Relaxed structures: In0.25Al0.75P/In0.125Ga0.875P on GaP(001)

Each layer is strained to the substrate's lattice, and an alloy is one quasirandom cell.

A superlattice of the two layers (Al17Ga20In11P48), relaxed in r2SCAN:
96
Lattice="7.6863 0 0 0 7.6863 0 0 0 33.7078" pbc="T T T"
Al 7.663 3.863 0.721
Al 3.87 7.66 0.736
In 7.656 7.66 0.714
Al 3.863 3.857 0.775
P 1.904 3.874 2.035
P 2.014 7.66 2.109
P 5.777 3.836 2.179
P 5.671 0.006 2.255
In 1.927 1.942 3.614
Al 5.753 1.935 3.616
Al 5.754 5.75 3.583
In 1.928 5.747 3.669
P 3.939 1.93 5.105
P 7.585 1.922 5.092
P 3.972 5.754 5.091
P 7.554 5.764 5.077
Al 3.886 3.853 6.442
Al 7.631 3.854 6.443
Al 3.889 7.674 6.441
Al 7.635 7.674 6.441
P 1.925 3.939 7.722
P 1.919 7.59 7.736
P 5.763 0.002 7.871
P 5.748 3.84 7.858
In 1.938 1.928 9.223
Al 5.747 1.929 9.218
Al 1.935 5.755 9.209
Al 5.75 5.756 9.217
P 7.674 5.674 10.546
P 7.569 2.013 10.639
P 3.856 5.778 10.619
P 3.96 1.907 10.711
Al 3.89 3.861 12.005
Al 7.618 3.865 12.041
Al 3.902 7.668 12.056
In 7.614 7.664 12.07
P 1.927 3.832 13.251
P 2.021 0.014 13.397
P 5.729 3.864 13.496
P 5.649 7.675 13.642
In 1.964 1.973 14.919
Al 5.721 1.968 14.937
In 1.963 5.717 14.874
Al 5.719 5.726 14.957
P 7.595 2.033 16.332
P 7.619 5.665 16.301
P 3.904 5.744 16.442
P 3.935 1.943 16.472
Ga 3.854 3.86 17.828
Ga 7.679 3.867 17.779
In 0.003 7.677 17.758
Ga 3.853 7.67 17.792
P 5.78 3.939 19.147
P 2.01 0.006 19.245
P 1.913 3.844 19.177
P 5.683 7.589 19.21
Ga 1.939 1.939 20.587
In 5.762 1.936 20.613
Ga 5.756 5.75 20.614
Ga 1.936 5.753 20.58
P 0.106 1.921 22.04
P 0.011 5.766 21.955
P 3.837 5.752 21.971
P 3.748 1.93 22.055
Ga 0.023 3.861 23.352
Ga 3.826 3.86 23.352
Ga 0.023 7.668 23.353
Ga 3.824 7.667 23.354
P 5.755 3.844 24.682
P 1.937 3.857 24.712
P 1.922 7.673 24.73
P 5.767 7.685 24.7
Ga 1.937 1.934 26.06
Ga 5.752 1.933 26.06
Ga 1.935 5.755 26.06
Ga 5.751 5.753 26.057
P 0.005 2.008 27.385
P 0.013 5.683 27.364
P 3.827 5.775 27.431
P 3.84 1.91 27.454
Ga 0.029 3.86 28.814
Ga 3.823 3.858 28.782
In 0.031 7.676 28.847
Ga 3.818 7.669 28.831
P 5.75 3.93 30.094
P 1.95 3.843 30.214
P 5.664 7.59 30.231
P 2.026 0.002 30.348
In 5.728 1.96 31.609
Ga 1.965 5.727 31.649
Ga 5.726 5.717 31.596
Ga 1.975 1.96 31.654
P 7.662 5.661 32.919
P 0.083 2.022 33.014
P 3.874 5.734 33.057
P 3.777 1.936 33.155
